Monoclinic NaAuTeSe2 from first principles

This crystal was built from CsAuTeSe2 (C2/c; itself a constructed crystal) by replacing Cs by Na.

Method
Structure relaxed by PBEsol in the program VASP. Also run on that structure: the hybrid HSE06 (VASP).

Computing times, on virtual CPUs of a shared AMD EPYC server
Method | k-points | One run
PBEsol (VASP) | 4×4×4 | 2.8 min on 1 CPU
r2SCAN (VASP) | 4×4×4 | 3.3 min on 2 CPUs
HSE06 (VASP) | 3×3×3 | 8.2 min on 8 CPUs
One run is the wall time to compute the 10-atom cell from scratch, at fixed geometry with those k-points, plus any analysis of its bands, orbitals and charges, which differs between methods. Semilocal runs correct the energies, forces and stresses of HSE06 (VASP) for a coarse k-mesh, and a single run's time leaves them out.

The cell's proportions changed by 33% as it relaxed. Spin-orbit coupling is left out of the properties listed below, though the crystal holds Te. The HSE06 k-mesh is coarse, which can put its gap about 0.05 eV off.

Structure
The crystal is monoclinic (C2/c). Its primitive cell in JSON:
{"lattice_angstrom": [[3.2652, -5.3034, 0.267], [3.2652, 5.3034, 0.267], [-1.7765, 0.0, 7.3433]], "species": ["Se", "Se", "Se", "Se", "Te", "Te", "Na", "Na", "Au", "Au"], "fractional": [[0.832, 0.6923, 0.0556], [0.168, 0.3077, 0.9444], [0.3077, 0.168, 0.4444], [0.6923, 0.832, 0.5556], [0.2366, 0.7634, 0.25], [0.7634, 0.2366, 0.75], [0.8507, 0.1493, 0.25], [0.1493, 0.8507, 0.75], [0.5622, 0.4378, 0.25], [0.4378, 0.5622, 0.75]]}

Properties
Property | PBEsol | HSE06
Band gap (eV) | 0.60 | 1.24
Formation energy (eV/atom) | −0.321 | n/a
Volume per atom (Å³) | 25.94 | n/a
Bulk modulus (GPa) | 27 | n/a

In PBEsol the gap is indirect; the valence edge is mainly Se p and Te p. r2SCAN in the program VASP disagrees on the volume per atom, giving 27.91 Å³. OFR2 in the program VASP has no result, as its relaxation didn't settle in 14 steps.

Stability
At 0 K, PBEsol finds no imaginary vibration at the zone centre, though PBEsol in the program GPAW finds almost no stiffness against one strain.